Relaxed structures: Ia-3 Gd2O3(110) on Fm-3m Mg2Ge(110)

2 cells of Gd2O3(110) on 6 of Mg2Ge(110), with [001] along [1-1-1]; the film is strained by +2.5% and +2.5% in the plane and −1.6% along its normal. The learned potential PET-MAD placed the film on the substrate, for up to three pairs of terminations. DFT then relaxed up to 6 Å on each side of the interface, with the rest of the substrate held and the rest of the film rigid, and the same atoms of each slab alone.

The interface (80 Gd, 60 Ge, 120 Mg and 120 O atoms), relaxed in r2SCAN+rVV10:
380
Lattice="8.9696 6.3425 0 -8.9696 12.685 0 0 0 53.76" pbc="T T F"
Ge -2.241 3.172 7.231
Ge 2.244 3.172 7.231
Ge -6.726 9.514 7.231
Ge -2.241 9.514 7.231
Ge 2.244 9.514 7.231
Ge -2.241 15.857 7.231
Mg 0.001 1.714 7.324
Mg 0.001 4.628 7.327
Mg 4.486 4.628 7.327
Mg -4.484 8.056 7.324
Mg 0.001 8.056 7.324
Mg 4.486 8.056 7.324
Mg -4.484 10.97 7.327
Mg 0.001 10.97 7.327
Mg 4.486 10.97 7.327
Mg -4.484 14.399 7.324
Mg 0.001 14.399 7.324
Mg 0.001 17.313 7.327
Ge 0 0 9.447
Ge -4.485 6.343 9.447
Ge 0 6.343 9.447
Ge 4.485 6.343 9.447
Ge -4.485 12.685 9.447
Ge 0 12.685 9.447
Mg 2.243 1.612 9.478
Mg -2.241 4.731 9.477
Mg 2.244 4.731 9.477
Mg -2.242 7.954 9.478
Mg 2.243 7.954 9.478
Mg 6.728 7.954 9.478
Mg -6.726 11.074 9.477
Mg -2.241 11.074 9.477
Mg 2.244 11.074 9.477
Mg -2.242 14.297 9.478
Mg 2.243 14.297 9.478
Mg -2.241 17.416 9.477
Mg 0 1.586 11.744
Ge -2.242 3.171 11.744
Ge 2.242 3.171 11.744
Mg 0 4.757 11.744
Mg 4.485 4.757 11.744
Mg -4.485 7.928 11.744
Mg 0 7.928 11.744
Mg 4.485 7.928 11.744
Ge -6.727 9.514 11.744
Ge -2.242 9.514 11.744
Ge 2.242 9.514 11.744
Mg -4.485 11.099 11.744
Mg 0 11.099 11.744
Mg 4.485 11.099 11.744
Mg -4.485 14.271 11.744
Mg 0 14.271 11.744
Ge -2.242 15.856 11.744
Mg 0 17.442 11.744
Ge 0 0 13.987
Mg 2.242 1.586 13.987
Mg -2.242 4.757 13.987
Mg 2.242 4.757 13.987
Mg 6.727 4.757 13.987
Ge -4.485 6.343 13.987
Ge 0 6.343 13.987
Ge 4.485 6.343 13.987
Mg -2.242 7.928 13.987
Mg 2.242 7.928 13.987
Mg 6.727 7.928 13.987
Mg -6.727 11.099 13.987
Mg -2.242 11.099 13.987
Mg 2.242 11.099 13.987
Ge -4.485 12.685 13.987
Ge 0 12.685 13.987
Mg -2.242 14.271 13.987
Mg 2.242 14.271 13.987
Mg 0 1.586 16.229
Ge -2.242 3.171 16.229
Ge 2.242 3.171 16.229
Mg 0 4.757 16.229
Mg 4.485 4.757 16.229
Mg -4.485 7.928 16.229
Mg 0 7.928 16.229
Mg 4.485 7.928 16.229
Ge -6.727 9.514 16.229
Ge -2.242 9.514 16.229
Ge 2.242 9.514 16.229
Mg -4.485 11.099 16.229
Mg 0 11.099 16.229
Mg 4.485 11.099 16.229
Mg -4.485 14.271 16.229
Mg 0 14.271 16.229
Ge -2.242 15.856 16.229
Mg 0 17.442 16.229
Ge 0 0 18.472
Mg 2.242 1.586 18.472
Mg -2.242 4.757 18.472
Mg 2.242 4.757 18.472
Mg 6.727 4.757 18.472
Ge -4.485 6.343 18.472
Ge 0 6.343 18.472
Ge 4.485 6.343 18.472
Mg -2.242 7.928 18.472
Mg 2.242 7.928 18.472
Mg 6.727 7.928 18.472
Mg -6.727 11.099 18.472
Mg -2.242 11.099 18.472
Mg 2.242 11.099 18.472
Ge -4.485 12.685 18.472
Ge 0 12.685 18.472
Mg -2.242 14.271 18.472
Mg 2.242 14.271 18.472
Mg 0 1.586 20.714
Ge -2.242 3.171 20.714
Ge 2.242 3.171 20.714
Mg 0 4.757 20.714
Mg 4.485 4.757 20.714
Mg -4.485 7.928 20.714
Mg 0 7.928 20.714
Mg 4.485 7.928 20.714
Ge -6.727 9.514 20.714
Ge -2.242 9.514 20.714
Ge 2.242 9.514 20.714
Mg -4.485 11.099 20.714
Mg 0 11.099 20.714
Mg 4.485 11.099 20.714
Mg -4.485 14.271 20.714
Mg 0 14.271 20.714
Ge -2.242 15.856 20.714
Mg 0 17.442 20.714
Mg -2.236 4.772 22.944
Mg 2.321 4.766 22.927
Ge 4.5 6.32 22.942
Ge -4.509 6.391 22.934
Ge -0.003 6.364 22.927
Mg 6.674 7.899 22.902
Mg 2.181 11.115 22.931
Mg -6.695 14.234 22.937
Ge -0.007 19.005 22.871
Mg -2.27 7.937 22.984
Mg 2.253 7.905 22.952
Mg -6.709 11.095 23.004
Ge -4.463 12.661 22.993
Ge -0.012 12.68 22.988
Mg -2.204 14.276 22.999
Mg 2.226 14.29 23.013
Mg -2.269 17.385 22.973
Mg -2.257 11.098 23.068
Mg -0.069 1.689 24.948
Mg 4.407 11.013 25.002
Mg 0.192 4.722 25.095
Ge 6.685 9.471 25.137
Mg -0.048 17.462 25.108
Ge 2.328 3.224 25.17
Mg -0.104 7.877 25.229
Ge 2.206 9.448 25.17
Mg -4.496 14.334 25.188
Mg 4.588 4.797 25.331
Mg 4.479 7.862 25.255
Mg -4.472 7.989 25.293
Mg 0.028 11.057 25.285
Mg 0.164 14.27 25.336
Ge -6.756 9.564 25.399
Mg -4.649 11.144 25.428
Ge -2.195 15.728 25.359
Ge -2.273 9.658 25.645
Mg -2.245 12.839 26.325
Mg -2.214 5.322 26.404
Ge 8.768 6.608 27.045
Mg -6.796 14.133 27.032
Mg 2.392 11.243 27.138
Ge -4.387 6.279 27.31
Ge 0.038 6.122 27.358
Ge 4.519 6.407 27.449
Mg 1.943 8.036 27.465
Ge 0.168 12.639 27.519
Mg -7.308 11.311 27.633
Mg 2.317 4.864 27.673
Ge -4.672 12.72 27.674
Mg -1.926 17.34 27.687
Mg 6.649 8.001 27.79
Mg 2.328 14.215 27.752
Mg -1.899 7.762 27.922
Mg -2.96 10.835 28.549
O 1.68 8.791 29.29
O -1.847 16.4 29.441
Gd -1.806 4.633 29.625
O 2.6 4.706 29.617
O -7.815 11.424 29.64
Gd -1.855 13.968 29.569
O 7.282 8.617 29.68
O 2.672 14.611 29.651
Gd 0.35 10.533 29.842
Gd 0.274 0.887 29.873
Gd 4.772 4.012 29.942
O -1.904 7.232 29.857
O -3.743 9.583 29.89
Gd -4.17 7.298 30.038
O -1.753 11.65 29.957
Gd 3.153 7.116 30.14
Gd -5.891 10.433 30.204
O -3.708 14.526 30.432
O 5.293 11.399 30.458
O 5.065 6.015 30.652
Gd -0.396 16.775 31.23
O 1.57 1.943 31.288
O 1.588 11.523 31.296
O -0.579 14.425 31.327
O -0.573 4.919 31.4
Gd -0.386 7.296 31.457
Gd 1.681 4.252 31.616
Gd 6.183 7.552 31.626
O 4.126 8.577 31.595
Gd 1.648 13.837 31.586
O 8.279 6.398 31.662
O -0.573 9.582 31.704
Gd -2.753 10.632 31.701
O -4.81 11.716 31.691
O 1.801 6.627 31.872
Gd 3.771 10.83 31.9
Gd -5.178 14 31.934
O 3.815 3.667 32.019
O 3.809 13.258 32.018
O 1.781 16.152 31.957
Gd 0.416 1.347 33.317
O -1.494 6.911 33.322
Gd 0.437 10.902 33.328
O -1.487 16.431 33.267
O 5.032 6.434 33.449
O -3.929 9.52 33.377
Gd -1.423 4.497 33.518
Gd 3.13 7.686 33.541
O 7.173 8.565 33.471
O -1.795 11.734 33.475
Gd -1.422 14.067 33.484
Gd -5.863 10.855 33.569
O 5.277 11.205 33.635
O 0.796 13.146 33.646
O -3.679 14.381 33.649
O 0.784 3.575 33.678
Gd 5.202 4.133 33.731
O 2.504 9.948 33.701
O -6.481 13.101 33.718
Gd -3.786 7.247 33.778
O 1.653 6.825 35.073
O 1.653 16.338 35.073
O 8.616 6.632 35.155
Gd 6.302 7.247 35.157
O -0.354 9.804 35.155
Gd -2.668 10.418 35.157
O 3.599 3.49 35.294
O 3.599 13.004 35.294
Gd -0.565 7.486 35.385
Gd 3.92 10.655 35.385
Gd -5.05 13.827 35.385
Gd -0.565 17 35.385
O 4.241 8.31 35.478
O -4.729 11.482 35.478
Gd 1.539 4.556 35.614
O -0.776 5.169 35.615
Gd 1.539 14.07 35.614
O -0.776 14.683 35.615
O 6.189 4.976 35.697
O -2.781 8.147 35.697
Gd 2.64 7.706 37.022
Gd -6.329 10.877 37.022
O 7.041 8.175 37.087
O -1.928 11.346 37.087
O 5.337 11.338 37.079
O -3.633 14.509 37.079
Gd 0.285 0.948 37.247
O 2.579 10.097 37.193
Gd 0.285 10.461 37.247
O -6.391 13.269 37.193
O 0.708 3.236 37.303
Gd 4.745 4.097 37.25
Gd -4.225 7.268 37.25
O 0.708 12.75 37.303
O 2.802 5.422 37.419
O 0.386 8.086 37.41
O 2.802 14.935 37.419
O 0.386 17.6 37.41
Gd -1.531 4.088 37.473
Gd -1.531 13.602 37.473
O 6.056 5.172 38.798
O -2.914 8.344 38.798
O 3.905 8.066 38.885
Gd 4.095 10.443 38.885
O -5.064 11.237 38.885
Gd -4.875 13.614 38.885
O -0.43 5.399 39.017
O -0.43 14.912 39.017
Gd 1.68 4.314 39.112
Gd 6.162 7.488 39.112
Gd -2.808 10.659 39.112
Gd 1.68 13.827 39.112
O 3.788 3.229 39.209
O 3.788 12.742 39.209
O 8.419 6.907 39.338
Gd -0.74 7.701 39.338
O -0.551 10.079 39.338
Gd -0.741 17.215 39.338
O 6.27 9.8 39.426
O -2.699 12.971 39.426
O 0.554 3.207 40.804
Gd 4.89 4.541 40.75
Gd -4.079 7.712 40.75
O 2.969 10.057 40.814
O 0.554 12.721 40.804
O -6.001 13.228 40.814
O 2.648 5.394 40.921
O 2.648 14.908 40.921
Gd -1.386 4.531 40.974
Gd 3.071 7.68 40.977
O 0.775 8.049 41.032
Gd -5.899 10.851 40.977
Gd -1.386 14.045 40.974
O 0.775 17.562 41.032
O -1.981 6.808 41.145
O 5.285 6.797 41.138
O -3.685 9.969 41.138
O -1.981 16.322 41.145
Gd 0.714 0.92 41.201
Gd 0.714 10.434 41.201
O 4.12 3.442 42.537
O 6.163 9.975 42.468
O 4.12 12.955 42.537
O -2.806 13.146 42.468
Gd 1.816 4.069 42.558
Gd 1.816 13.582 42.558
O 8.068 6.673 42.718
O -0.902 9.844 42.718
Gd -0.568 7.499 42.777
Gd 3.917 10.664 42.758
Gd -5.053 13.835 42.758
Gd -0.568 17.012 42.777
O -0.221 5.155 42.852
O -0.221 14.669 42.852
Gd 6.027 7.766 42.974
O 3.735 8.37 43.034
Gd -2.943 10.937 42.974
O -5.235 11.541 43.034
O 1.694 1.792 43.105
O 1.694 11.305 43.105
Gd -1.79 4.576 44.42
O 2.618 5.072 44.408
Gd -1.79 14.09 44.42
O 2.618 14.586 44.408
O -1.909 6.908 44.515
O 0.865 8.186 44.483
O -1.909 16.421 44.515
O 0.865 17.7 44.483
Gd 4.801 4.13 44.627
Gd -4.169 7.302 44.627
Gd 0.234 0.908 44.739
O 5.186 6.443 44.716
O -3.783 9.614 44.716
Gd 0.234 10.422 44.739
O 4.891 11.279 44.726
O -4.078 14.45 44.726
O 7.274 8.597 44.819
O -1.695 11.768 44.819
Gd 2.991 7.366 45
Gd -5.978 10.537 45
O 1.646 1.987 46.067
O -0.433 4.946 46.074
Gd -0.274 7.241 46.134
O 1.646 11.501 46.067
O -0.433 14.46 46.074
Gd -0.274 16.754 46.134
Gd 1.737 4.407 46.276
Gd 6.18 7.501 46.274
O 4.255 8.74 46.349
Gd -2.79 10.672 46.274
O -4.714 11.912 46.349
Gd 1.737 13.921 46.276
O 7.933 6.192 46.402
O -1.037 9.363 46.402
Gd 3.663 10.973 46.441
Gd -5.307 14.144 46.441
O 3.901 3.637 46.584
O 3.901 13.151 46.584
O 1.759 6.576 46.659
O 1.759 16.09 46.659

The strained slab of Ia-3 Gd2O3(110) alone (80 Gd and 120 O atoms), relaxed in r2SCAN+rVV10:
200
Lattice="8.9696 6.3425 0 -8.9696 12.685 0 0 0 30.24" pbc="T T F"
O 2.595 4.924 6.579
O 2.595 14.438 6.579
Gd -1.96 4.556 6.67
O -1.968 6.801 6.742
O 1.031 8.365 6.676
O -7.939 11.536 6.676
Gd -1.96 14.07 6.67
O -1.968 16.315 6.742
Gd 0.216 0.891 6.87
O -1.548 2.314 6.871
Gd 4.728 4.12 6.865
Gd -4.242 7.291 6.865
Gd 0.217 10.405 6.87
O -1.548 11.828 6.87
O 5.051 6.267 7.032
Gd 2.904 7.118 7.023
O -3.918 9.438 7.032
Gd -6.066 10.29 7.023
O 4.939 11.232 6.952
O -4.031 14.403 6.952
O 1.562 1.942 8.181
Gd -0.412 7.292 8.223
O 1.562 11.456 8.181
Gd -0.411 16.805 8.223
O -0.597 4.889 8.338
O -0.597 14.403 8.338
Gd 1.659 4.274 8.506
Gd 6.11 7.539 8.452
O 4.037 8.56 8.474
Gd -2.859 10.711 8.452
O -4.933 11.731 8.474
Gd 1.659 13.788 8.506
O 8.239 6.424 8.628
O -0.731 9.595 8.628
Gd 3.736 10.81 8.783
Gd -5.234 13.981 8.783
O 3.88 3.694 8.851
O 1.805 6.562 8.854
O 3.88 13.208 8.851
O 1.806 16.075 8.854
Gd 0.384 1.374 10.231
O -1.502 6.917 10.228
Gd 0.384 10.888 10.231
O -1.502 16.431 10.228
O 5.036 6.393 10.262
O -3.933 9.564 10.262
Gd -1.42 4.509 10.437
Gd 3.118 7.685 10.429
O 7.144 8.577 10.379
Gd -5.852 10.857 10.428
O -1.825 11.748 10.379
Gd -1.42 14.022 10.437
O 5.274 11.197 10.467
O -3.695 14.368 10.467
O 0.801 3.58 10.58
Gd 5.215 4.112 10.642
Gd -3.754 7.284 10.642
O 2.487 9.951 10.595
O -6.482 13.122 10.595
O 0.801 13.094 10.58
O 8.62 6.634 12.039
O 1.657 6.826 11.957
Gd 6.306 7.248 12.041
O -0.35 9.805 12.039
Gd -2.664 10.42 12.041
O 1.657 16.34 11.957
O 3.602 3.492 12.178
O 3.602 13.006 12.178
Gd -0.561 7.488 12.269
Gd 3.924 10.657 12.27
Gd -5.046 13.828 12.27
Gd -0.561 17.002 12.269
O 4.245 8.312 12.362
O -4.725 11.483 12.362
Gd 1.543 4.558 12.498
O -0.772 5.171 12.499
Gd 1.543 14.071 12.498
O -0.772 14.685 12.499
O 6.192 4.978 12.581
O -2.777 8.149 12.581
Gd 2.644 7.708 13.907
Gd -6.326 10.879 13.907
O 7.045 8.177 13.972
O -1.925 11.348 13.972
O 5.341 11.339 13.963
O -3.629 14.511 13.963
Gd 0.289 0.949 14.131
Gd 4.749 4.099 14.134
Gd -4.221 7.27 14.134
O 2.583 10.099 14.077
Gd 0.289 10.463 14.131
O -6.387 13.27 14.077
O 0.712 3.238 14.187
O 0.712 12.752 14.187
O 2.806 5.423 14.303
O 0.39 8.088 14.295
O 2.806 14.937 14.303
O 0.39 17.602 14.295
Gd -1.527 4.09 14.358
Gd -1.527 13.604 14.358
O 6.059 5.174 15.683
O -2.91 8.345 15.683
O 3.909 8.067 15.769
Gd 4.099 10.444 15.769
O -5.061 11.239 15.769
Gd -4.871 13.616 15.769
O -0.426 5.4 15.901
O -0.426 14.914 15.901
Gd 1.684 4.315 15.997
Gd 6.166 7.489 15.996
Gd -2.804 10.661 15.996
Gd 1.684 13.829 15.997
O 3.791 3.231 16.093
O 3.791 12.744 16.093
O 8.423 6.909 16.222
Gd -0.737 7.703 16.222
O -0.547 10.08 16.222
Gd -0.737 17.216 16.222
O 6.274 9.802 16.31
O -2.696 12.973 16.31
Gd 4.894 4.543 17.634
Gd -4.075 7.714 17.634
O 0.558 3.209 17.688
O 2.973 10.059 17.698
O 0.558 12.722 17.688
O -5.997 13.23 17.698
O 2.652 5.396 17.805
O 2.652 14.91 17.805
Gd -1.382 4.533 17.858
Gd 3.075 7.681 17.861
O 0.779 8.05 17.916
Gd -5.895 10.853 17.861
Gd -1.382 14.047 17.858
O 0.779 17.564 17.916
O -1.977 6.81 18.029
O 5.288 6.799 18.022
O -3.681 9.97 18.022
O -1.977 16.324 18.029
Gd 0.718 0.922 18.085
Gd 0.718 10.436 18.085
O 4.124 3.443 19.421
Gd 1.82 4.07 19.443
O 6.167 9.977 19.353
O 4.124 12.957 19.421
O -2.802 13.148 19.353
Gd 1.82 13.584 19.443
O 8.072 6.674 19.602
O -0.898 9.846 19.602
Gd 3.921 10.665 19.642
Gd -5.049 13.837 19.642
O -0.217 5.157 19.736
Gd -0.564 7.5 19.661
O -0.217 14.67 19.736
Gd -0.564 17.014 19.661
Gd 6.031 7.768 19.858
O 3.739 8.371 19.919
Gd -2.939 10.939 19.858
O -5.231 11.543 19.919
O 1.698 1.793 19.989
O 1.698 11.307 19.989
Gd -1.786 4.578 21.304
O 2.622 5.074 21.293
Gd -1.786 14.092 21.304
O 2.622 14.587 21.293
O -1.905 6.909 21.4
O 0.869 8.188 21.367
O -1.905 16.423 21.4
O 0.869 17.702 21.367
Gd 4.805 4.132 21.511
Gd -4.165 7.303 21.511
Gd 0.237 0.91 21.623
O 5.19 6.445 21.601
O -3.78 9.616 21.601
Gd 0.237 10.423 21.623
O 4.895 11.281 21.61
O -4.074 14.452 21.61
O 7.278 8.599 21.704
O -1.691 11.77 21.704
Gd 2.995 7.368 21.884
Gd -5.975 10.539 21.884
O 1.65 1.989 22.952
O -0.429 4.948 22.958
Gd -0.27 7.242 23.019
O 1.65 11.503 22.952
O -0.429 14.461 22.958
Gd -0.27 16.756 23.019
Gd 1.741 4.409 23.161
Gd 6.184 7.503 23.159
O 4.259 8.742 23.234
Gd -2.786 10.674 23.159
O -4.71 11.913 23.234
Gd 1.741 13.923 23.161
O 7.937 6.194 23.287
O -1.033 9.365 23.287
Gd 3.667 10.974 23.325
Gd -5.303 14.146 23.325
O 3.905 3.639 23.468
O 1.763 6.578 23.543
O 3.905 13.152 23.468
O 1.763 16.092 23.543
